Relaxed structures from a DFT study of Ga on In's site at the intrinsic stacking fault on (111) in InSb (F-43m)

They can include metastable forms, forms that only their symmetry keeps from distorting, and reference structures, such as a clean host or a free molecule. Many lattices were held, and may come from another functional. Learned potentials proposed many of the starting structures, and made any amorphous part.

A periodic cell with the fault and a point defect at one site (1 Ga, 59 In and 60 Sb atoms), relaxed in r2SCAN:
120
Lattice="13.928 -8.0413 0 0 16.0826 0 0 0 18.9736" pbc="T T T"
In 6.963 -4.021 -0.001
In 11.607 -4.02 -0.001
In 11.606 4.021 -0.001
In 0 8.041 -0.001
In 9.285 8.041 -0.001
In 2.322 12.062 -0.001
Sb 6.964 -4.017 2.842
Sb 11.609 -4.024 2.842
Sb 0.004 0.003 2.822
Sb 4.642 -0.002 2.825
Sb 9.28 0.002 2.821
Sb 2.319 4.021 2.825
Sb 6.965 4.021 2.824
Sb 11.603 4.018 2.842
Sb 0.003 8.04 2.842
Sb 4.642 8.035 2.822
Sb 9.281 8.04 2.842
Sb 2.32 12.066 2.842
In 9.285 -5.361 3.786
In 2.321 -1.333 3.786
In 6.963 -1.332 3.786
In 11.602 -1.338 3.774
In 0.006 2.677 3.786
In 4.642 2.681 3.757
In 9.278 2.677 3.786
In 2.327 6.697 3.786
In 6.957 6.697 3.786
In 11.611 6.704 3.774
In 0 10.721 3.786
In 4.643 10.717 3.774
Sb 9.285 -5.361 6.631
Sb 2.322 -1.326 6.634
Sb 6.961 -1.326 6.634
Sb 11.602 -1.339 6.619
Sb 0.011 2.675 6.634
Sb 4.642 2.681 6.597
Sb 9.272 2.675 6.634
Sb 2.331 6.693 6.634
Sb 6.952 6.693 6.634
Sb 11.609 6.702 6.619
Sb -0.001 10.722 6.631
Sb 4.642 10.719 6.619
In 11.611 -6.701 7.576
In 4.642 -2.681 7.568
In 9.281 -2.677 7.575
In 13.926 -2.679 7.568
In 11.601 1.341 7.575
In 2.344 1.355 7.604
In 6.94 1.354 7.604
In 4.642 5.334 7.604
In 9.286 5.362 7.567
In 2.323 9.377 7.575
In 6.962 9.377 7.575
In 0.003 13.406 7.575
Sb 11.632 -6.691 10.431
Sb 9.262 -2.663 10.431
Sb 13.919 -2.675 10.423
Sb 11.579 1.35 10.43
Sb 9.293 5.365 10.422
Sb 2.324 9.355 10.431
Sb 6.958 9.353 10.431
Sb 0.022 13.42 10.431
Sb 4.642 13.393 10.423
Sb 2.438 1.41 10.471
Sb 6.843 1.409 10.471
Sb 4.641 5.227 10.471
In 2.348 -1.306 11.378
In 6.935 -1.306 11.377
In 11.596 -1.336 11.378
In 0.041 2.688 11.378
Ga 4.64 2.683 11.365
In 9.24 2.687 11.376
In 13.925 2.681 11.373
In 2.334 6.661 11.377
In 6.948 6.659 11.377
In 11.614 6.706 11.378
In 4.641 10.712 11.378
In 9.283 10.721 11.373
Sb 4.643 2.682 14.079
Sb 9.285 -5.362 14.23
Sb 2.323 -1.339 14.232
Sb 6.963 -1.34 14.231
Sb 11.605 -1.34 14.233
Sb 0 2.682 14.232
Sb 9.285 2.682 14.231
Sb 2.32 6.701 14.232
Sb 6.964 6.7 14.231
Sb 11.607 6.701 14.233
Sb -0.001 10.723 14.229
Sb 4.643 10.722 14.233
In 2.345 1.355 15.139
In 6.941 1.354 15.137
In 4.642 5.336 15.138
In 11.607 -6.701 15.179
In 4.643 -2.68 15.179
In 9.285 -2.681 15.179
In 11.607 1.341 15.179
In -0.001 5.362 15.179
In 9.285 5.361 15.179
In 2.321 9.383 15.179
In 6.964 9.382 15.179
In 0.001 13.403 15.179
Sb 11.606 -6.7 18.023
Sb 9.284 -2.682 18.023
Sb 13.925 -2.68 18.023
Sb 2.334 1.348 17.99
Sb 6.951 1.347 17.989
Sb 11.606 1.341 18.023
Sb 4.642 5.346 17.99
Sb 9.287 5.362 18.022
Sb 2.32 9.381 18.023
Sb 6.965 9.381 18.023
Sb 0.001 13.401 18.023
Sb 4.642 13.4 18.022
In 0.012 0.007 18.949
In 9.273 0.007 18.949
In 4.642 8.028 18.949
In 4.643 0.001 18.957
In 2.322 4.02 18.957
In 6.963 4.02 18.956

A periodic cell with the fault and a point defect at one site (1 Ga, 59 In and 60 Sb atoms), relaxed in r2SCAN:
120
Lattice="13.928 -8.0413 0 0 16.0826 0 0 0 18.9736" pbc="T T T"
In 11.617 -4.026 0.011
In 6.953 4.015 0.012
In 2.321 12.075 0.01
Sb 6.966 -4.022 2.831
Sb 0 0 2.832
Sb 4.642 0 2.832
Sb 9.288 -0.001 2.832
Sb 2.321 4.021 2.833
Sb 11.603 4.02 2.832
Sb -0.001 8.045 2.831
Sb 4.642 8.045 2.832
Sb 9.281 8.04 2.832
Sb 11.626 -4.032 2.858
Sb 6.944 4.01 2.858
Sb 2.321 12.084 2.857
In 9.289 -5.362 3.78
In 2.321 -1.313 3.813
In 6.965 -1.341 3.773
In 11.61 -1.342 3.781
In 0.024 2.666 3.814
In 4.618 2.667 3.813
In 9.281 2.679 3.781
In 2.32 6.703 3.774
In 6.96 6.699 3.781
In 11.605 6.701 3.774
In 0 10.726 3.78
In 4.642 10.726 3.78
Sb 9.31 -5.372 6.625
Sb 11.629 -1.356 6.625
Sb 6.969 -1.344 6.616
Sb 9.26 2.669 6.625
Sb 2.321 6.707 6.617
Sb 6.941 6.686 6.625
Sb 11.6 6.698 6.616
Sb 0.001 10.748 6.625
Sb 4.64 10.748 6.624
Sb 2.321 -1.206 6.669
Sb 0.119 2.611 6.67
Sb 4.524 2.612 6.67
In 11.65 -6.707 7.571
In 9.294 -2.685 7.567
In 4.627 -2.641 7.57
Ga 2.322 1.338 7.57
In 6.921 1.334 7.571
In 11.606 1.34 7.568
In 0.027 5.327 7.571
In 4.616 5.327 7.571
In 9.276 5.357 7.567
In 2.321 9.391 7.567
In 6.964 9.382 7.569
In 0.015 13.442 7.57
Sb 2.321 1.34 10.285
Sb 11.606 -6.702 10.425
Sb 4.643 -2.68 10.424
Sb 9.284 -2.68 10.422
Sb 6.963 1.338 10.425
Sb 11.605 1.341 10.425
Sb 0.001 5.361 10.425
Sb 4.64 5.361 10.425
Sb 9.285 5.362 10.422
Sb 13.925 5.362 10.424
Sb 2.32 9.38 10.422
Sb 6.963 9.381 10.425
In 2.32 -1.318 11.339
In 0.019 2.668 11.34
In 4.621 2.668 11.34
In 9.284 -5.359 11.376
In 6.963 -1.341 11.379
In 11.604 -1.342 11.375
In 9.283 2.682 11.376
In 2.32 6.701 11.38
In 6.964 6.699 11.376
In 11.605 6.701 11.38
In 0 10.721 11.375
In 4.639 10.721 11.375
Sb 9.287 -5.361 14.231
Sb 2.321 -1.326 14.203
Sb 6.968 -1.342 14.235
Sb 11.608 -1.341 14.231
Sb 0.011 2.675 14.204
Sb 4.631 2.674 14.204
Sb 9.283 2.681 14.231
Sb 2.321 6.706 14.236
Sb 6.962 6.7 14.231
Sb 11.602 6.7 14.235
Sb 0 10.725 14.231
Sb 4.642 10.725 14.231
In 11.615 -6.697 15.168
In 4.636 -2.673 15.167
In 9.29 -2.682 15.185
In 2.321 1.341 15.181
In 6.956 1.344 15.168
In 11.607 1.341 15.176
In 0.002 5.353 15.168
In 4.641 5.353 15.169
In 9.28 5.359 15.186
In 2.321 9.388 15.185
In 6.964 9.383 15.176
In 0.007 13.41 15.168
Sb 11.608 -6.699 18.016
Sb 4.64 -2.678 18.015
Sb 9.293 -2.685 18.031
Sb 2.321 1.341 18.022
Sb 6.961 1.342 18.016
Sb 11.606 1.341 18.019
Sb 0 5.358 18.016
Sb 4.642 5.358 18.017
Sb 9.276 5.357 18.031
Sb 2.321 9.392 18.031
Sb 6.963 9.382 18.019
Sb 0.002 13.404 18.015
In 6.963 -4.019 18.963
In -0.001 0 18.964
In 4.643 0 18.964
In 9.284 0.001 18.963
In 2.321 4.022 18.965
In 11.607 4.022 18.963
In 0 8.041 18.963
In 4.642 8.041 18.963
In 9.286 8.042 18.963

A periodic cell with the fault and a point defect at one site (1 Ga, 59 In and 60 Sb atoms), relaxed in r2SCAN:
120
Lattice="13.928 -8.0413 0 0 16.0826 0 0 0 18.9736" pbc="T T T"
Sb 6.961 -4.019 2.835
Sb 11.603 -4.019 2.833
Sb 0.011 0.007 2.801
Sb 4.628 0.008 2.801
Sb 9.283 0.001 2.835
Sb 2.32 4.006 2.801
Sb 6.964 4.022 2.832
Sb 11.606 4.021 2.835
Sb -0.001 8.04 2.835
Sb 4.641 8.04 2.835
Sb 9.285 8.043 2.835
Sb 2.32 12.06 2.833
In 9.284 -5.359 3.782
In 2.32 -1.338 3.767
In 6.95 -1.332 3.765
In 11.605 -1.34 3.782
In 0 2.68 3.767
In 4.641 2.68 3.767
In 9.284 2.682 3.782
In 2.32 6.686 3.765
In 6.963 6.701 3.783
In 11.618 6.709 3.765
In 0 10.722 3.782
In 4.641 10.722 3.782
Sb 9.286 -5.362 6.627
Sb 13.926 -5.36 6.611
Sb 2.32 -1.341 6.611
Sb 6.954 -1.335 6.616
Sb 11.608 -1.341 6.627
Sb 4.642 2.681 6.611
Sb 9.282 2.679 6.627
Sb 13.926 2.683 6.627
Sb 2.32 6.692 6.616
Sb 6.96 6.7 6.628
Sb 11.613 6.706 6.616
Sb 4.641 10.725 6.627
In 11.613 -6.699 7.581
In 4.637 -2.675 7.581
In 9.279 -2.677 7.567
In 2.32 1.341 7.55
In 6.956 1.343 7.581
In 11.606 1.341 7.577
In 0.001 5.354 7.581
In 4.64 5.354 7.581
In 9.289 5.364 7.567
In 2.32 9.376 7.567
In 6.963 9.382 7.577
In 0.004 13.408 7.581
Sb 11.618 -6.694 10.44
Sb 4.628 -2.672 10.44
Sb 9.28 -2.678 10.423
Sb 2.32 1.34 10.402
Sb 6.949 1.347 10.44
Sb 11.605 1.34 10.433
Sb -0.001 5.346 10.44
Sb 4.64 5.346 10.44
Sb 9.287 5.363 10.424
Sb 2.32 9.378 10.423
Sb 6.962 9.381 10.433
Sb 0.01 13.41 10.44
In 9.286 -5.359 11.379
In 2.319 -1.313 11.412
In 6.959 -1.339 11.378
In 11.605 -1.344 11.379
In 0.022 2.666 11.412
In 4.616 2.666 11.412
In 9.279 2.682 11.379
In 2.319 6.698 11.378
In 6.961 6.697 11.379
In 11.607 6.702 11.379
In 0.001 10.724 11.379
In 4.637 10.724 11.379
Sb 9.309 -5.369 14.235
Sb 11.625 -1.357 14.235
Sb 6.967 -1.342 14.233
Sb 9.26 2.672 14.235
Sb 2.32 6.706 14.233
Sb 6.944 6.685 14.235
Sb 11.601 6.699 14.233
Sb 0.004 10.747 14.235
Sb 4.637 10.747 14.235
Sb 2.32 -1.203 14.28
Sb 0.118 2.612 14.28
Sb 4.523 2.613 14.28
In 11.648 -6.703 15.178
In 9.291 -2.683 15.178
In 4.623 -2.643 15.178
Ga 2.321 1.341 15.177
In 6.922 1.338 15.178
In 11.606 1.341 15.172
In 0.022 5.327 15.178
In 4.619 5.327 15.178
In 9.278 5.358 15.178
In 2.321 9.389 15.178
In 6.964 9.383 15.172
In 0.018 13.44 15.178
Sb 2.319 1.339 17.873
Sb 11.604 -6.7 18.02
Sb 4.641 -2.68 18.02
Sb 9.284 -2.68 18.022
Sb 13.926 -2.681 18.02
Sb 6.963 1.341 18.02
Sb 11.605 1.34 18.018
Sb 4.641 5.361 18.02
Sb 9.283 5.361 18.022
Sb 13.926 5.36 18.02
Sb 2.32 9.382 18.022
Sb 6.962 9.382 18.018
In 0.019 0.012 18.925
In 4.62 0.013 18.925
In 2.32 3.996 18.925
In 6.963 -4.02 18.966
In 11.605 -4.02 18.966
In 9.285 0 18.967
In 6.962 4.021 18.965
In 11.605 4.02 18.967
In -0.001 8.042 18.966
In 4.642 8.042 18.967
In 9.283 8.041 18.967
In 2.32 12.063 18.966

A periodic cell with the fault and a point defect at one site (1 Ga, 59 In and 60 Sb atoms), relaxed in r2SCAN:
120
Lattice="13.928 -8.0413 0 0 16.0826 0 0 0 18.9736" pbc="T T T"
In 4.643 0.028 0.029
In 2.346 4.007 0.031
In 6.941 4.008 0.029
Sb 6.961 -3.995 2.835
Sb 11.631 -4.031 2.836
Sb 9.29 -0.002 2.832
Sb 11.584 4.011 2.836
Sb 0.022 8.026 2.835
Sb 4.643 8.046 2.832
Sb 9.265 8.027 2.836
Sb 13.924 8.039 2.831
Sb 2.324 12.087 2.835
Sb 4.643 0.134 2.882
Sb 2.442 3.951 2.884
Sb 6.849 3.954 2.882
In 9.286 -5.36 3.775
In 2.34 -1.303 3.777
In 6.947 -1.303 3.777
In 11.615 -1.344 3.773
In 0.043 2.678 3.777
Ga 4.646 2.679 3.782
In 9.245 2.677 3.777
In 2.346 6.666 3.777
In 6.942 6.667 3.777
In 11.6 6.698 3.773
In 0.001 10.721 3.774
In 4.643 10.73 3.773
Sb 4.643 2.68 6.482
Sb 9.285 -5.361 6.62
Sb 2.32 -1.34 6.619
Sb 6.965 -1.341 6.62
Sb 11.608 -1.341 6.617
Sb -0.001 2.679 6.619
Sb 9.286 2.68 6.62
Sb 2.322 6.702 6.62
Sb 6.963 6.702 6.62
Sb 11.604 6.7 6.617
Sb -0.001 10.722 6.62
Sb 4.642 10.724 6.617
In 2.342 1.352 7.533
In 6.945 1.352 7.533
In 4.643 5.338 7.533
In 4.643 -2.679 7.568
In 9.288 -2.68 7.571
In 11.608 1.337 7.571
In 0.001 5.361 7.568
In 9.284 5.36 7.568
In 13.925 5.363 7.571
In 2.323 9.384 7.571
In 6.961 9.384 7.571
In 11.606 9.379 7.571
Sb 11.607 -6.702 10.426
Sb 4.641 -2.68 10.422
Sb 9.285 -2.678 10.427
Sb 2.332 1.347 10.397
Sb 6.952 1.347 10.397
Sb 11.604 1.339 10.427
Sb 4.642 5.348 10.397
Sb -0.001 5.361 10.422
Sb 9.285 5.361 10.423
Sb 13.926 5.363 10.426
Sb 2.322 9.381 10.427
Sb 6.96 9.381 10.427
In 9.283 -5.361 11.376
In 2.322 -1.331 11.366
In 6.96 -1.332 11.367
In 11.608 -1.342 11.384
In 0.007 2.678 11.366
In 4.642 2.68 11.38
In 9.275 2.678 11.367
In 13.926 2.68 11.376
In 2.326 6.695 11.367
In 6.956 6.694 11.367
In 11.603 6.7 11.384
In 4.641 10.725 11.384
Sb 9.285 -5.361 14.232
Sb 2.319 -1.336 14.226
Sb 6.965 -1.336 14.226
Sb 11.617 -1.346 14.241
Sb 0.002 2.678 14.226
Sb 4.642 2.681 14.233
Sb 9.283 2.678 14.226
Sb 2.325 6.701 14.226
Sb 6.96 6.702 14.226
Sb 11.596 6.696 14.241
Sb 0 10.723 14.231
Sb 4.642 10.734 14.241
In 11.607 -6.702 15.177
In 4.642 -2.663 15.191
In 9.287 -2.679 15.177
In 2.321 1.341 15.179
In 6.964 1.341 15.179
In 11.607 1.339 15.177
In 0.014 5.353 15.192
In 4.643 5.362 15.179
In 9.271 5.354 15.192
In 13.926 5.363 15.177
In 2.323 9.383 15.177
In 6.962 9.383 15.177
Sb 4.642 -2.657 18.042
Sb 9.288 -2.682 18.021
Sb 2.322 1.34 18.023
Sb 6.964 1.34 18.023
Sb 11.609 1.338 18.021
Sb 0.021 5.348 18.043
Sb 9.265 5.349 18.043
Sb 4.643 5.361 18.023
Sb 13.925 5.36 18.021
Sb 2.322 9.385 18.021
Sb 6.963 9.385 18.021
Sb 11.604 9.38 18.021
In 6.963 -4.016 18.967
In 11.612 -4.021 18.968
In -0.001 0 18.965
In 9.287 0 18.965
In 11.603 4.02 18.968
In 0.004 8.038 18.967
In 4.642 8.043 18.965
In 9.282 8.039 18.968
In 2.323 12.067 18.968

A periodic cell with the fault and a point defect at one site (1 Ga, 59 In and 60 Sb atoms), relaxed in r2SCAN:
120
Lattice="13.928 -8.0413 0 0 16.0826 0 0 0 18.9736" pbc="T T T"
Sb 13.926 -8.041 2.686
Sb 6.963 -4.021 2.831
Sb 11.605 -4.02 2.832
Sb 4.642 0 2.832
Sb 9.284 0 2.829
Sb 2.32 4.021 2.832
Sb 6.962 4.02 2.831
Sb 11.605 4.02 2.831
Sb -0.001 8.042 2.831
Sb 4.642 8.041 2.83
Sb 9.284 8.041 2.831
Sb 2.32 12.062 2.832
In 2.299 -1.328 3.737
In -0.001 2.656 3.737
In 11.626 6.713 3.737
In 9.284 -5.361 3.776
In 6.964 -1.341 3.778
In 11.606 -1.339 3.777
In 4.641 2.681 3.776
In 9.284 2.68 3.777
In 2.321 6.703 3.777
In 6.962 6.7 3.777
In -0.001 10.723 3.776
In 4.643 10.721 3.778
Sb 9.284 -5.361 6.619
Sb 13.926 -5.376 6.59
Sb 2.307 -1.333 6.59
Sb 6.963 -1.339 6.622
Sb 11.604 -1.341 6.622
Sb 4.641 2.68 6.62
Sb 9.285 2.678 6.622
Sb 2.322 6.7 6.622
Sb 6.962 6.702 6.622
Sb 11.617 6.708 6.59
Sb -0.001 10.722 6.62
Sb 4.64 10.72 6.622
In 11.608 -6.703 7.564
In 4.631 -2.674 7.554
In 9.283 -2.683 7.576
In 2.317 1.339 7.563
In 6.961 1.342 7.576
In 11.609 1.341 7.576
In -0.001 5.348 7.554
In 4.643 5.358 7.576
In 9.295 5.366 7.554
In 13.926 5.364 7.563
In 2.318 9.382 7.576
In 6.965 9.384 7.576
Sb 11.608 -6.703 10.42
Sb 4.637 -2.678 10.414
Sb 9.284 -2.686 10.433
Sb 2.317 1.338 10.42
Sb 6.957 1.342 10.433
Sb 11.609 1.343 10.433
Sb -0.001 5.356 10.414
Sb 4.641 5.355 10.433
Sb 9.288 5.363 10.414
Sb 13.926 5.364 10.419
Sb 2.316 9.385 10.433
Sb 6.967 9.383 10.433
In 13.926 -5.363 11.376
In 6.96 -1.343 11.376
In 11.608 -1.342 11.376
In 4.63 2.674 11.394
In 9.282 2.683 11.376
In 13.926 2.691 11.394
In 2.316 6.7 11.376
In 6.964 6.698 11.376
In 11.606 6.701 11.376
In 4.642 10.724 11.376
In 9.293 10.715 11.394
In 2.317 14.742 11.376
Sb 2.321 -1.34 14.232
Sb 6.965 -1.344 14.232
Sb 11.607 -1.335 14.232
Sb -0.001 2.682 14.232
Sb 9.28 2.681 14.232
Sb 2.319 6.705 14.232
Sb 6.961 6.698 14.232
Sb 11.606 6.701 14.231
Sb 4.647 10.722 14.232
Sb 9.306 -5.373 14.257
Sb 4.621 2.669 14.256
Sb 0 10.747 14.256
In 11.632 -6.715 15.214
In 4.643 -2.68 15.178
In 9.289 -2.683 15.18
In 2.296 1.327 15.214
In 6.959 1.338 15.18
In 11.607 1.347 15.18
In -0.001 5.363 15.179
In 4.638 5.358 15.18
In 9.284 5.361 15.179
In 2.321 9.387 15.18
In 6.969 9.38 15.18
In 0 13.432 15.214
Sb 4.646 -2.683 18.021
Sb 9.304 -2.695 18.024
Sb 6.938 1.33 18.024
Sb 11.608 1.366 18.024
Sb 4.621 5.345 18.024
Sb -0.001 5.367 18.021
Sb 9.28 5.358 18.022
Sb 2.318 9.407 18.024
Sb 6.987 9.371 18.024
Sb 11.723 -6.767 18.07
Sb 2.204 1.274 18.07
Sb 0 13.538 18.071
In 11.63 -4.054 18.966
In 6.971 -4.025 18.963
Ga 0 0.002 18.963
In 4.6 -0.003 18.966
In 9.284 0.001 18.961
In 2.297 3.987 18.966
In 6.956 4.017 18.963
In 11.625 4.059 18.965
In 4.642 8.041 18.962
In 9.327 8.038 18.965
In -0.001 8.051 18.963
In 2.303 12.1 18.966
